Relaxed point defects in Nb2MoO8 (P1)

Each is one defect in a periodic cell, named by the atoms that it adds and removes. Nearby atoms may have rearranged, and its site needn't be the most stable one. Unless it was free, the lattice is the bulk crystal's, which may come from another functional.

Nb in place of one O atom (Mo8Nb17O63, charge +6, atomic moments summing to 0.9 μB), loosely relaxed in r2SCAN:
88
Lattice="-7.735 -7.9595 -0.0008 -5.7825 0.0734 10.0893 -11.5527 3.9882 -0.0012" pbc="T T T"
Nb -7.701 -3.962 0.044
O -7.743 -1.761 0.04
O -11.395 -1.731 0.042
O -3.8 -1.744 0.044
Nb -7.704 0.032 0.03
Nb -15.341 0.06 0.018
O -7.6 -5.751 0.136
O -7.607 2.259 0.076
O -17.308 -3.739 0.501
O -13.431 -3.627 0.509
O -13.43 0.21 0.493
O -5.755 0.238 0.549
O -9.611 0.408 0.536
O -9.622 -3.809 0.581
O -5.745 -3.648 0.568
O -1.915 0.329 0.564
O -19.255 -3.857 2.15
O -11.526 0.515 2.143
O -11.522 -3.818 2.168
O -15.362 -3.479 2.153
O -15.348 0.185 2.19
O -7.691 0.302 2.231
O -3.786 0.516 2.174
O -7.695 -3.528 2.268
Nb -17.282 -3.561 2.506
O -13.601 -5.564 2.618
Nb -5.695 -3.379 2.618
Nb -9.642 -3.261 2.638
O -9.741 -1.504 2.557
O -13.584 2.299 2.601
Nb -13.408 -3.583 2.745
O -13.26 -1.655 2.654
Nb -1.908 0.093 2.704
Nb -13.403 0.226 2.735
Nb -9.606 0.637 2.707
Nb -5.743 0.56 2.7
O -17.673 -1.662 2.802
O -5.598 -1.61 2.806
O -9.463 2.492 2.971
O -8.697 -5.815 3.608
O -9.897 -3.515 4.53
O -9.737 0.251 4.538
O -21.504 -3.843 4.627
O -13.472 -3.606 4.603
O -17.39 -3.221 4.598
Nb -18.738 -1.621 4.562
O -17.302 0.037 4.572
O -13.457 0.383 4.584
O -5.665 0.422 4.575
O -7.669 -4.173 5.973
O -19.249 -3.036 6.026
O -7.632 0.609 6.248
O -17.503 -5.686 6.277
O -9.884 -5.607 6.322
Mo -9.507 -3.714 6.344
O -9.083 -1.704 6.335
O -15.384 0.85 6.347
Mo -13.217 -7.216 6.428
O -13.091 -5.52 6.382
Mo -17.165 -4.024 6.379
O -15.452 -3.861 6.353
Mo -21.097 -3.386 6.359
O -13.661 -1.563 6.44
O -6.006 -1.525 6.359
Mo -9.253 0.038 6.356
O -11.457 0.154 6.443
Mo -13.091 0.689 6.448
Mo -17.098 0.831 6.375
O -12.933 2.412 6.401
Mo -13.271 -3.229 6.472
O -11.528 -3.212 6.532
O -11.538 -7.72 6.62
O -20.954 -3.653 8.15
O -9.453 -3.617 8.139
O -17.518 -3.486 8.088
O -17.409 0.174 8.05
O -13.618 -3.684 8.241
O -9.557 0.298 8.161
O -13.53 0.406 8.219
O -5.993 0.487 8.199
O -17.377 -5.63 9.924
O -17.337 2.301 9.905
Nb -17.34 -3.844 10.031
O -21.261 -1.651 9.992
Nb -17.294 0.137 10.034
Nb -13.559 -7.849 10.052
Nb -21.099 -3.846 10.077
Nb -9.633 0.133 10.074

Mo in place of one O atom (Mo9Nb16O63, charge +2), loosely relaxed in r2SCAN:
88
Lattice="-7.735 -7.9595 -0.0008 -5.7825 0.0734 10.0893 -11.5527 3.9882 -0.0012" pbc="T T T"
Nb -15.481 -3.848 -0.002
O -7.674 -1.748 0.04
O -7.918 2.206 0.041
O -11.668 -5.714 0.07
O -11.37 2.199 0.099
O -9.69 -3.761 0.452
O -5.822 -3.842 0.473
O -13.534 -3.601 0.466
O -9.633 0.14 0.501
O -13.499 0.291 0.457
O -5.816 0.307 0.478
O -1.97 0.297 0.456
Mo -17.376 -2.057 0.631
O -15.455 0.295 2.133
O -15.43 -3.883 2.191
O -19.341 -3.83 2.18
O -11.597 -3.683 2.153
O -7.746 -3.739 2.152
O -11.586 0.212 2.162
O -3.873 0.234 2.158
O -7.726 0.278 2.176
O -17.367 -1.769 2.482
O -13.475 -5.651 2.596
O -9.67 -5.686 2.599
O -9.634 -1.752 2.624
O -13.618 -1.674 2.611
O -5.842 -1.69 2.647
O -13.54 2.28 2.6
Nb -9.682 -7.539 2.698
Nb -17.392 -3.88 2.665
Nb -9.687 -3.642 2.687
Nb -13.535 -3.489 2.662
Nb -5.825 -3.484 2.708
Nb -9.646 0.228 2.685
Nb -13.512 0.464 2.676
Nb -5.787 0.507 2.686
O -9.684 2.177 2.713
O -17.331 -3.433 4.548
O -21.17 -3.681 4.557
O -13.411 -3.678 4.55
O -9.657 -3.706 4.563
O -17.276 0.204 4.555
O -9.588 0.205 4.567
O -13.442 0.289 4.553
O -5.742 0.325 4.555
O -17.158 -5.574 6.267
O -7.554 -3.565 6.333
O -15.281 -3.54 6.336
Mo -16.986 -3.262 6.335
O -5.576 -1.623 6.289
Mo -9.253 0.687 6.347
O -11.42 -7.539 6.354
Mo -13.127 -7.289 6.379
O -13.263 -5.582 6.399
O -9.453 -5.585 6.394
O -19.123 -3.504 6.371
O -11.419 -3.525 6.436
Mo -20.841 -3.3 6.399
Mo -13.13 -3.313 6.357
Mo -9.259 -3.328 6.37
O -13.286 -1.61 6.374
O -9.393 -1.626 6.402
O -11.389 0.413 6.371
O -15.241 0.47 6.387
O -7.546 0.47 6.367
Mo -16.954 0.671 6.368
Mo -13.096 0.661 6.359
O -13.219 2.36 6.359
O -17.093 -1.56 6.513
O -21.181 -3.701 8.175
O -17.346 -3.716 8.182
O -13.538 -3.67 8.183
O -9.542 -3.683 8.2
O -5.721 0.25 8.163
O -13.424 0.312 8.197
O -17.317 0.43 8.2
O -9.576 0.371 8.189
Nb -17.442 -3.725 10.028
Nb -13.612 -3.517 10.04
O -21.389 -1.671 10.049
Nb -13.551 -7.855 10.062
O -13.374 -5.679 10.059
Nb -9.616 -3.472 10.061
O -17.352 -1.683 10.057
O -9.765 -1.639 10.078
Nb -17.332 0.168 10.063
Nb -13.502 0.349 10.065
Nb -9.645 0.401 10.064

Mo in place of one O atom (Mo9Nb16O63, charge +4), loosely relaxed in r2SCAN:
88
Lattice="-7.735 -7.9595 -0.0008 -5.7825 0.0734 10.0893 -11.5527 3.9882 -0.0012" pbc="T T T"
O -11.75 -5.743 0.106
O -7.784 -1.728 0.131
O -11.654 2.172 0.096
O -9.661 -3.911 0.482
O -17.404 -3.751 0.478
O -5.819 -3.696 0.463
O -13.516 -3.552 0.461
O -13.498 0.096 0.475
O -9.663 0.234 0.516
O -5.838 0.288 0.493
O -1.976 0.349 0.455
Mo -17.206 -1.725 0.595
O -15.456 -3.812 2.145
O -19.291 -3.654 2.141
O -15.434 0.421 2.15
O -7.711 -3.807 2.171
O -11.585 -3.649 2.161
O -11.59 0.142 2.172
O -3.877 0.227 2.165
O -7.743 0.361 2.179
O -17.115 -1.712 2.342
O -13.489 -5.596 2.512
O -9.565 -1.818 2.514
O -13.423 2.29 2.457
Nb -9.702 -7.714 2.701
O -9.708 -5.74 2.719
Nb -17.402 -4.04 2.731
Nb -9.666 -3.854 2.716
Nb -13.527 -3.492 2.694
Nb -5.822 -3.381 2.74
O -13.649 -1.651 2.705
O -5.898 -1.604 2.717
Nb -9.648 -0.003 2.689
Nb -13.502 0.407 2.704
Nb -5.806 0.565 2.687
O -9.746 2.144 2.768
O -13.411 -3.76 4.545
O -17.368 -3.519 4.514
O -21.193 -3.833 4.56
O -9.638 -3.563 4.564
O -9.602 0.108 4.573
O -17.288 0.206 4.552
O -13.442 0.488 4.562
O -5.714 0.456 4.565
O -17.123 -5.581 6.188
O -9.408 -5.58 6.178
O -13.231 -1.574 6.219
O -15.289 -3.482 6.283
Mo -13.125 -3.27 6.345
O -5.536 -1.603 6.264
Mo -9.253 0.685 6.325
O -11.421 -7.478 6.42
Mo -13.137 -7.249 6.405
O -19.139 -3.548 6.367
O -7.562 -3.505 6.352
Mo -20.843 -3.28 6.351
Mo -16.995 -3.277 6.372
Mo -9.272 -3.316 6.398
O -15.249 0.441 6.385
O -7.55 0.44 6.354
O -11.409 0.507 6.381
Mo -16.955 0.692 6.377
Mo -13.116 0.715 6.421
O -13.301 -5.556 6.508
O -11.423 -3.543 6.453
O -17.167 -1.587 6.48
O -9.453 -1.63 6.556
O -13.294 2.407 6.584
O -9.53 -3.907 8.205
O -17.27 -3.775 8.169
O -13.593 -3.481 8.16
O -21.122 -3.357 8.231
O -13.429 0.17 8.2
O -5.786 0.203 8.177
O -17.296 0.423 8.199
O -9.583 0.462 8.187
O -13.111 -5.606 9.829
Nb -21.142 -3.789 10.044
Nb -13.616 -3.483 10.03
Nb -9.555 -3.547 10.029
O -17.271 -1.75 10.014
O -9.803 -1.641 10.009
Nb -5.904 0.038 10.048
Nb -9.692 0.269 10.036
O -13.684 2.288 9.957
Nb -17.38 -3.841 10.05
Nb -17.321 0.067 10.058
Nb -13.516 0.364 10.066

Mo in place of one O atom (Mo9Nb16O63, charge +6), loosely relaxed in r2SCAN:
88
Lattice="-7.735 -7.9595 -0.0008 -5.7825 0.0734 10.0893 -11.5527 3.9882 -0.0012" pbc="T T T"
O -11.773 -5.623 0.136
O -7.742 -1.769 0.088
O -11.759 2.185 0.097
Nb -15.368 -3.981 0.205
O -5.741 -3.818 0.307
Mo -17.142 -1.869 0.411
O -17.474 -3.908 0.495
O -9.654 -3.904 0.49
O -13.505 -3.638 0.468
O -13.503 0.168 0.458
O -9.656 0.271 0.473
O -5.842 0.278 0.452
O -1.997 0.41 0.481
O -7.671 -3.866 2.111
O -19.347 -3.679 2.113
O -3.919 0.246 2.124
O -7.732 0.343 2.137
O -15.444 0.356 2.069
O -15.484 -3.895 2.195
O -11.569 -3.651 2.194
O -17.105 -1.78 2.173
O -11.601 0.138 2.162
O -13.535 -5.66 2.528
O -9.563 -1.838 2.482
O -13.533 2.244 2.534
Nb -2.009 0.089 2.598
Nb -9.618 -3.957 2.738
Nb -13.437 -3.656 2.736
Nb -5.799 -3.47 2.696
O -13.706 -1.744 2.674
O -5.889 -1.672 2.664
Nb -9.642 -0.05 2.663
Nb -13.501 0.173 2.684
Nb -5.816 0.458 2.687
O -9.759 -5.769 2.771
Nb -17.514 -4.045 2.773
O -9.793 2.146 2.795
O -20.938 -3.764 4.524
O -17.266 0.134 4.497
O -9.559 0.108 4.542
O -13.425 0.42 4.523
O -13.346 -3.814 4.569
O -9.606 -3.555 4.568
O -17.648 -3.496 4.564
O -5.496 0.392 4.569
O -17.13 -5.552 6.139
O -9.501 -5.573 6.22
O -15.348 -3.454 6.167
Mo -20.946 -3.284 6.236
O -13.257 -1.589 6.223
O -5.49 -1.642 6.223
O -7.527 -3.521 6.339
O -15.242 0.375 6.338
O -11.38 0.524 6.34
O -7.472 0.532 6.254
Mo -16.936 0.649 6.323
Mo -9.193 0.717 6.269
Mo -13.057 -7.312 6.414
Mo -17.041 -3.287 6.355
Mo -13.109 -3.272 6.37
Mo -9.227 -3.27 6.395
Mo -13.088 0.693 6.377
O -13.146 -5.624 6.486
O -11.41 -3.476 6.489
O -17.236 -1.6 6.49
O -9.357 -1.576 6.515
O -13.331 2.375 6.553
O -11.298 -7.586 6.722
O -19.354 -3.557 6.843
O -13.65 -3.59 8.141
O -5.864 0.178 8.14
O -9.527 0.535 8.139
O -17.148 -3.775 8.187
O -9.504 -3.754 8.21
O -13.399 0.113 8.154
O -17.242 0.427 8.182
O -21.512 -2.283 9.251
O -13.605 2.279 9.696
O -13.177 -5.705 9.919
Nb -17.332 -3.599 10.028
Nb -13.61 -3.521 10.015
Nb -9.54 -3.265 10.015
O -9.649 -1.489 9.989
Nb -5.942 0.077 10.017
Nb -17.326 0.223 10.024
Nb -13.508 0.33 10
Nb -9.719 0.591 9.987
O -17.352 -1.68 10.051

Mo in place of one O atom (Mo9Nb16O63, charge +8), loosely relaxed in r2SCAN:
88
Lattice="-7.735 -7.9595 -0.0008 -5.7825 0.0734 10.0893 -11.5527 3.9882 -0.0012" pbc="T T T"
O -7.806 -5.748 0.122
O -11.697 -1.84 0.129
O -8.28 2.386 0.109
O -11.478 -5.662 0.165
O -5.778 -3.872 0.358
O -13.439 -3.811 0.487
O -9.639 -3.671 0.453
O -9.688 0.103 0.503
O -2.094 0.169 0.504
O -13.525 0.286 0.457
O -5.92 0.595 0.484
Mo -6.245 -5.652 0.943
O -18.342 -3.665 1.334
O -7.559 -3.885 1.999
O -15.386 -3.756 2.117
O -15.455 0.424 2.124
O -11.58 0.116 2.202
O -7.801 0.319 2.163
O -4.035 0.298 2.205
O -11.497 -3.795 2.257
O -9.356 -5.904 2.522
O -13.599 -1.64 2.492
O -5.916 -1.546 2.512
O -13.253 2.36 2.542
O -9.424 -1.969 2.568
O -17.387 -1.734 2.636
Nb -9.606 -3.985 2.726
Nb -13.405 -3.471 2.717
Nb -9.664 -0.146 2.726
Nb -2.246 0.219 2.726
Nb -13.469 0.39 2.688
O -13.616 -5.561 2.758
Nb -17.107 -4.223 2.792
Nb -5.765 -3.29 2.784
Nb -5.961 0.59 2.789
O -9.688 1.997 2.797
O -17.309 -3.612 4.514
O -13.502 0.299 4.521
O -9.527 -3.796 4.556
O -21.413 -3.666 4.56
O -13.404 -3.507 4.565
O -9.545 0.04 4.576
O -5.735 0.249 4.613
O -17.303 0.454 4.593
O -17.12 -5.6 6.183
O -19.118 -3.473 6.187
O -13.249 -5.538 6.309
Mo -20.814 -3.291 6.315
Mo -16.946 -3.262 6.313
O -17.089 -1.576 6.323
O -11.409 0.455 6.31
Mo -13.1 0.725 6.343
Mo -9.242 0.673 6.32
O -13.219 2.417 6.272
Mo -13.11 -7.229 6.399
O -9.46 -5.595 6.395
O -7.53 -3.566 6.424
O -15.248 -3.507 6.351
O -11.398 -3.502 6.431
Mo -9.233 -3.366 6.423
Mo -13.094 -3.242 6.4
O -7.543 0.447 6.424
O -15.229 0.486 6.404
Mo -16.933 0.718 6.447
O -11.417 -7.497 6.534
O -9.395 -1.679 6.496
O -13.247 -1.548 6.502
O -5.549 -1.588 6.556
O -17.343 -3.71 8.131
O -13.496 -7.51 8.241
O -20.846 -3.739 8.175
O -13.506 -3.717 8.215
O -17.26 0.17 8.218
O -9.686 0.478 8.176
O -13.417 0.554 8.226
O -9.542 -3.818 8.272
Nb -21.021 -3.85 9.986
Nb -17.311 -3.672 9.965
Nb -13.626 -3.272 9.996
Nb -9.578 -3.271 10.041
O -13.393 -1.485 10.041
O -9.832 -1.511 10.029
Nb -6.118 -0.056 9.963
Nb -9.824 0.561 9.999
O -17.399 2.161 10.022
O -22.211 -2.264 10.064
Nb -17.358 0.096 10.06
Nb -13.597 0.505 10.053

Mo in place of one O atom (Mo9Nb16O63, charge +3, atomic moments summing to 0.9 μB), loosely relaxed in r2SCAN:
88
Lattice="-7.735 -7.9595 -0.0008 -5.7825 0.0734 10.0893 -11.5527 3.9882 -0.0012" pbc="T T T"
O -7.677 -1.721 0.046
O -3.921 -1.667 0.025
O -7.848 2.239 0.013
O -11.649 -5.668 0.073
O -11.381 2.233 0.099
O -9.673 -3.777 0.475
O -5.8 -3.807 0.453
O -13.513 -3.584 0.47
O -9.63 0.175 0.508
O -13.475 0.298 0.451
O -5.808 0.309 0.479
O -1.958 0.315 0.476
Mo -17.331 -1.989 0.625
O -7.722 -3.754 2.146
O -15.441 0.3 2.138
O -19.321 -3.805 2.18
O -15.46 -3.836 2.152
O -11.595 -3.695 2.176
O -11.585 0.188 2.178
O -7.72 0.265 2.17
O -3.877 0.256 2.18
O -17.332 -1.786 2.427
O -9.656 -5.761 2.608
O -13.508 -5.645 2.56
O -9.613 -1.815 2.624
O -13.611 -1.697 2.599
O -5.821 -1.678 2.648
O -13.518 2.236 2.575
Nb -9.7 -7.79 2.706
Nb -17.403 -4.02 2.724
Nb -9.672 -3.913 2.688
Nb -13.536 -3.563 2.679
Nb -5.812 -3.47 2.708
Nb -9.64 0.003 2.692
Nb -13.503 0.306 2.693
Nb -5.806 0.495 2.697
O -9.672 2.144 2.658
O -13.458 -3.697 4.546
O -17.296 0.2 4.544
O -13.452 0.301 4.55
O -21.16 -3.702 4.555
O -9.643 -3.712 4.555
O -17.384 -3.534 4.556
O -9.58 0.252 4.564
O -5.787 0.357 4.558
O -11.44 -7.51 6.315
O -17.154 -5.564 6.305
O -15.303 -3.508 6.329
O -7.562 -3.529 6.34
O -13.288 -1.602 6.346
O -5.57 -1.61 6.278
Mo -13.147 -7.271 6.392
O -13.292 -5.567 6.422
O -9.45 -5.579 6.381
O -19.152 -3.525 6.418
O -11.434 -3.524 6.409
Mo -20.863 -3.29 6.398
Mo -17.008 -3.266 6.36
Mo -13.141 -3.303 6.37
Mo -9.269 -3.3 6.357
O -9.42 -1.602 6.367
O -11.407 0.444 6.373
O -15.261 0.454 6.368
O -7.555 0.466 6.404
Mo -16.969 0.684 6.355
Mo -13.114 0.669 6.387
Mo -9.261 0.696 6.353
O -13.265 2.365 6.383
O -17.149 -1.568 6.472
O -21.268 -3.663 8.174
O -17.323 -3.691 8.193
O -13.549 -3.627 8.181
O -9.569 -3.635 8.186
O -13.451 0.295 8.199
O -5.681 0.255 8.184
O -17.307 0.433 8.195
O -9.606 0.371 8.194
O -13.305 -5.662 10.002
Nb -17.413 -3.627 10.047
Nb -9.591 -3.408 10.048
O -21.328 -1.627 10.046
Nb -13.569 -7.815 10.087
Nb -21.219 -3.715 10.072
Nb -13.598 -3.463 10.051
O -17.317 -1.651 10.069
Nb -17.323 0.236 10.058
Nb -13.505 0.415 10.078
Nb -9.662 0.489 10.059

Mo in place of one O atom (Mo9Nb16O63, charge +5, atomic moments summing to 0.8 μB), loosely relaxed in r2SCAN:
88
Lattice="-7.735 -7.9595 -0.0008 -5.7825 0.0734 10.0893 -11.5527 3.9882 -0.0012" pbc="T T T"
O -11.778 -5.707 0.117
O -11.615 2.184 0.093
O -7.752 -1.823 0.152
O -17.349 -3.727 0.412
O -5.813 -3.695 0.438
O -13.524 -3.588 0.436
O -9.667 -3.945 0.481
O -13.49 0.161 0.464
O -9.637 0.23 0.489
O -5.826 0.259 0.491
O -1.96 0.379 0.461
Mo -17.13 -1.711 0.607
O -15.471 -3.753 2.069
O -19.27 -3.662 2.124
O -15.437 0.434 2.149
O -7.709 -3.806 2.171
O -11.585 -3.651 2.168
O -11.582 0.171 2.17
O -7.735 0.326 2.163
O -3.867 0.273 2.181
O -17.133 -1.686 2.343
O -13.552 -5.578 2.496
O -9.573 -1.824 2.492
O -13.429 2.3 2.461
Nb -9.701 -7.729 2.73
O -9.678 -5.739 2.729
Nb -17.407 -4.039 2.719
Nb -9.658 -3.867 2.748
Nb -13.506 -3.484 2.673
Nb -5.832 -3.358 2.742
O -13.647 -1.638 2.658
O -5.886 -1.584 2.71
Nb -9.643 -0.015 2.685
Nb -13.493 0.401 2.712
Nb -5.806 0.577 2.681
O -9.694 2.147 2.732
O -13.419 -3.737 4.523
O -17.401 -3.519 4.501
O -21.182 -3.822 4.59
O -9.631 -3.558 4.586
O -9.618 0.104 4.564
O -17.309 0.229 4.552
O -13.44 0.488 4.566
O -5.711 0.459 4.556
O -17.136 -5.575 6.172
O -9.428 -5.582 6.212
O -13.253 -1.583 6.226
O -15.305 -3.482 6.257
Mo -17.006 -3.274 6.349
Mo -13.139 -3.277 6.329
O -5.551 -1.594 6.281
O -7.56 0.446 6.332
Mo -9.262 0.691 6.312
O -11.44 -7.483 6.44
Mo -13.153 -7.243 6.393
O -19.162 -3.545 6.425
O -7.573 -3.506 6.39
Mo -20.865 -3.278 6.398
Mo -9.282 -3.315 6.436
O -15.261 0.449 6.383
O -11.417 0.508 6.386
Mo -16.966 0.702 6.374
Mo -13.124 0.709 6.436
O -13.312 -5.548 6.48
O -11.442 -3.542 6.451
O -17.177 -1.586 6.461
O -9.462 -1.628 6.578
O -13.306 2.398 6.63
O -9.571 -3.908 8.237
O -17.248 -3.766 8.167
O -13.627 -3.524 8.159
O -13.425 0.109 8.201
O -5.819 0.246 8.183
O -17.289 0.409 8.204
O -9.574 0.488 8.182
O -21.177 -3.324 8.296
O -13.085 -5.621 9.894
O -13.558 2.184 9.886
Nb -21.122 -3.999 10.046
Nb -17.375 -3.769 10.03
Nb -13.634 -3.622 10.011
Nb -9.557 -3.429 10.05
O -17.29 -1.737 10.049
O -9.768 -1.577 10.012
Nb -5.903 0.051 10.042
Nb -9.671 0.389 10.031
Nb -17.318 0.105 10.056
Nb -13.489 0.144 10.076

Mo in place of one O atom (Mo9Nb16O63, charge +7, atomic moments summing to 0.9 μB), loosely relaxed in r2SCAN:
88
Lattice="-7.735 -7.9595 -0.0008 -5.7825 0.0734 10.0893 -11.5527 3.9882 -0.0012" pbc="T T T"
O -7.725 -1.758 0.106
O -11.738 2.168 0.13
O -11.761 -5.613 0.182
Nb -15.327 -4.057 0.231
O -5.748 -3.827 0.258
O -13.492 -3.642 0.437
Mo -17.255 -1.826 0.449
O -13.496 0.154 0.447
O -5.845 0.284 0.447
O -17.461 -3.864 0.5
O -9.655 -3.914 0.491
O -9.641 0.292 0.464
O -2.007 0.393 0.47
O -15.467 0.349 2.038
O -7.664 -3.852 2.101
O -19.364 -3.689 2.096
O -3.925 0.255 2.124
O -7.732 0.369 2.137
O -15.506 -3.929 2.168
O -11.555 -3.625 2.198
O -17.174 -1.772 2.193
O -11.605 0.106 2.168
O -13.547 -5.641 2.502
O -9.538 -1.843 2.451
O -13.559 2.222 2.514
Nb -2.026 0.072 2.598
Nb -13.394 -3.644 2.742
Nb -5.802 -3.435 2.709
O -13.758 -1.762 2.668
O -5.895 -1.642 2.685
Nb -9.634 -0.066 2.664
Nb -13.498 0.164 2.679
Nb -5.816 0.481 2.699
O -9.753 -5.774 2.767
Nb -17.542 -4.061 2.776
Nb -9.606 -3.965 2.751
O -9.831 2.135 2.815
O -20.924 -3.783 4.508
O -17.261 0.138 4.498
O -9.541 0.072 4.541
O -13.427 0.417 4.51
O -13.293 -3.839 4.571
O -17.691 -3.479 4.557
O -9.613 -3.54 4.573
O -5.452 0.44 4.581
O -17.121 -5.556 6.092
O -15.349 -3.436 6.11
O -9.503 -5.581 6.212
Mo -20.946 -3.292 6.224
O -13.25 -1.587 6.201
O -5.463 -1.634 6.212
O -7.521 -3.513 6.334
Mo -17.039 -3.286 6.327
O -15.24 0.361 6.34
O -11.379 0.531 6.328
O -7.459 0.539 6.256
Mo -16.929 0.656 6.322
Mo -9.179 0.716 6.257
Mo -13.034 -7.305 6.429
Mo -13.104 -3.265 6.365
Mo -9.221 -3.27 6.406
Mo -13.085 0.689 6.37
O -13.131 -5.621 6.534
O -11.412 -3.468 6.529
O -17.248 -1.605 6.499
O -13.342 2.367 6.548
O -9.352 -1.577 6.55
O -22.829 -3.586 6.769
O -19.38 -3.558 6.896
O -13.704 -3.56 8.137
O -9.536 0.577 8.136
O -17.111 -3.812 8.165
O -9.485 -3.791 8.219
O -13.397 0.096 8.153
O -5.862 0.155 8.151
O -17.246 0.439 8.184
O -21.555 -2.257 9.455
O -13.538 2.292 9.625
O -13.235 -5.685 9.911
Nb -17.314 -3.605 9.988
Nb -13.639 -3.511 9.998
Nb -9.522 -3.248 10.007
O -17.314 -1.689 10.042
O -9.612 -1.48 9.961
Nb -5.966 0.042 10.02
Nb -17.328 0.208 10.016
Nb -13.511 0.289 9.994
Nb -9.731 0.609 9.975

Mo in place of one Nb atom (Mo17Nb31O128, charge +1), loosely relaxed in r2SCAN:
176
Lattice="-5.8075 -7.8903 10.0893 -5.7576 8.0372 10.0894 -15.4202 0.0085 -0.0016" pbc="T T T"
O -13.574 0.246 0.447
O -1.861 0.24 0.436
O -9.659 0.23 0.477
O -5.782 0.229 0.485
O -15.429 0.291 2.107
O -11.599 0.298 2.134
O -3.84 0.297 2.135
O -7.717 0.296 2.152
O -13.533 -1.632 2.617
O -9.676 -1.638 2.63
O -5.794 -1.637 2.648
O -1.945 -1.637 2.616
Nb -13.509 0.54 2.669
Nb -9.653 0.537 2.651
Nb -5.786 0.539 2.658
Nb -1.925 0.534 2.669
O -17.292 0.329 4.549
O -9.601 0.322 4.543
O -13.465 0.323 4.551
O -5.722 0.333 4.552
O -3.721 -3.562 6.379
O -15.284 -3.543 6.375
O -11.424 -3.547 6.373
O -7.569 -3.548 6.378
Mo -16.997 -3.308 6.379
Mo -13.138 -3.31 6.379
Mo -9.284 -3.312 6.377
Mo -5.433 -3.316 6.383
O -17.147 -1.603 6.378
O -13.285 -1.605 6.377
O -9.428 -1.608 6.374
O -5.572 -1.613 6.381
O -15.268 0.443 6.378
O -11.413 0.438 6.368
O -7.553 0.437 6.361
O -3.701 0.44 6.374
Mo -16.981 0.676 6.384
Mo -13.125 0.672 6.379
Mo -9.268 0.669 6.367
Mo -5.414 0.677 6.381
O -17.132 2.38 6.379
O -13.273 2.376 6.375
O -9.417 2.373 6.372
O -5.561 2.384 6.404
O -15.256 4.426 6.373
O -11.398 4.42 6.373
O -7.544 4.411 6.388
O -3.705 4.436 6.391
Mo -9.26 4.647 6.378
Mo -16.968 4.658 6.376
Mo -13.112 4.656 6.376
Mo -5.415 4.661 6.393
O -17.32 -3.671 8.194
O -13.462 -3.67 8.194
O -9.61 -3.677 8.192
O -5.754 -3.704 8.199
O -17.306 0.316 8.195
O -13.451 0.313 8.191
O -9.59 0.31 8.184
O -5.74 0.295 8.193
O -17.293 4.302 8.192
O -13.437 4.296 8.192
O -9.59 4.294 8.195
O -5.731 4.341 8.228
Mo -5.815 -7.874 10.08
O -21.24 -5.752 10.127
O -17.417 -5.725 10.102
O -13.529 -5.725 10.102
O -9.644 -5.73 10.103
Nb -17.378 -3.922 10.083
Nb -13.519 -3.925 10.084
Nb -9.662 -3.927 10.082
Nb -5.811 -3.948 10.089
O -5.809 -1.775 10.094
O -17.38 -1.741 10.101
O -13.518 -1.741 10.103
O -9.656 -1.746 10.096
Nb -5.797 0.023 10.08
Nb -17.366 0.059 10.085
Nb -13.512 0.059 10.079
Nb -9.645 0.054 10.07
O -17.38 2.247 10.102
O -13.504 2.244 10.104
O -9.634 2.241 10.103
O -5.796 2.219 10.085
Nb -17.353 4.046 10.08
Nb -13.495 4.043 10.081
Nb -9.64 4.04 10.083
Nb -5.786 4 10.101
O -17.388 6.237 10.103
O -13.491 6.227 10.1
O -9.599 6.232 10.11
O -21.198 6.348 10.142
Nb -17.339 8.034 10.074
Nb -13.479 8.025 10.075
Nb -9.622 8.028 10.082
O -19.306 -3.675 10.581
O -15.447 -3.677 10.582
O -11.586 -3.679 10.587
O -7.731 -3.681 10.583
O -19.293 0.305 10.579
O -15.435 0.314 10.583
O -11.574 0.311 10.575
O -7.717 0.298 10.577
O -19.288 4.314 10.571
O -15.424 4.3 10.578
O -11.561 4.299 10.585
O -7.699 4.308 10.572
O -21.229 -3.611 12.245
O -17.374 -3.616 12.247
O -9.662 -3.62 12.249
O -21.219 0.364 12.241
O -13.501 0.367 12.243
O -9.648 0.364 12.236
O -17.352 4.35 12.244
O -9.635 4.345 12.247
O -21.204 4.359 12.234
O -13.49 4.352 12.248
O -13.514 -3.62 12.251
O -17.36 0.371 12.25
O -19.331 -5.55 12.719
O -15.468 -5.553 12.716
O -7.733 -5.556 12.717
O -11.591 -5.55 12.73
O -19.306 -1.562 12.722
O -15.446 -1.565 12.727
O -11.588 -1.564 12.736
O -7.738 -1.568 12.727
Nb -19.292 0.619 12.747
Nb -15.432 0.614 12.749
Nb -11.573 0.613 12.72
Nb -7.722 0.612 12.748
O -19.305 2.422 12.712
O -15.436 2.415 12.726
O -11.573 2.412 12.728
O -7.715 2.414 12.714
Nb -19.302 -3.364 12.752
Nb -15.446 -3.368 12.75
Nb -11.588 -3.368 12.757
Nb -7.736 -3.37 12.754
Nb -19.274 4.601 12.752
Nb -15.421 4.597 12.75
Nb -11.564 4.597 12.757
Nb -7.714 4.596 12.752
O -23.114 -3.586 14.646
O -19.246 -3.586 14.643
O -15.384 -3.59 14.644
O -23.126 0.405 14.646
O -19.234 0.402 14.639
O -11.504 0.408 14.647
O -23.079 4.389 14.64
O -19.224 4.386 14.641
O -15.365 4.376 14.643
O -11.532 -3.569 14.66
O -15.337 0.395 14.651
O -11.509 4.358 14.651
Mo -11.223 0.712 16.44
O -22.925 -1.527 16.461
O -19.065 -1.529 16.461
O -15.214 -1.537 16.466
O -11.382 -1.516 16.501
O -21.052 0.521 16.454
O -17.184 0.519 16.45
O -13.322 0.479 16.532
O -9.515 0.487 16.503
Mo -22.763 0.744 16.459
Mo -18.9 0.746 16.46
Mo -15.046 0.732 16.472
O -22.925 2.448 16.461
O -15.175 2.435 16.468
O -11.369 2.411 16.495
O -19.053 2.451 16.461
O -23.085 0.387 18.279
O -19.228 0.387 18.276
O -15.404 0.378 18.283
O -11.499 0.376 18.4
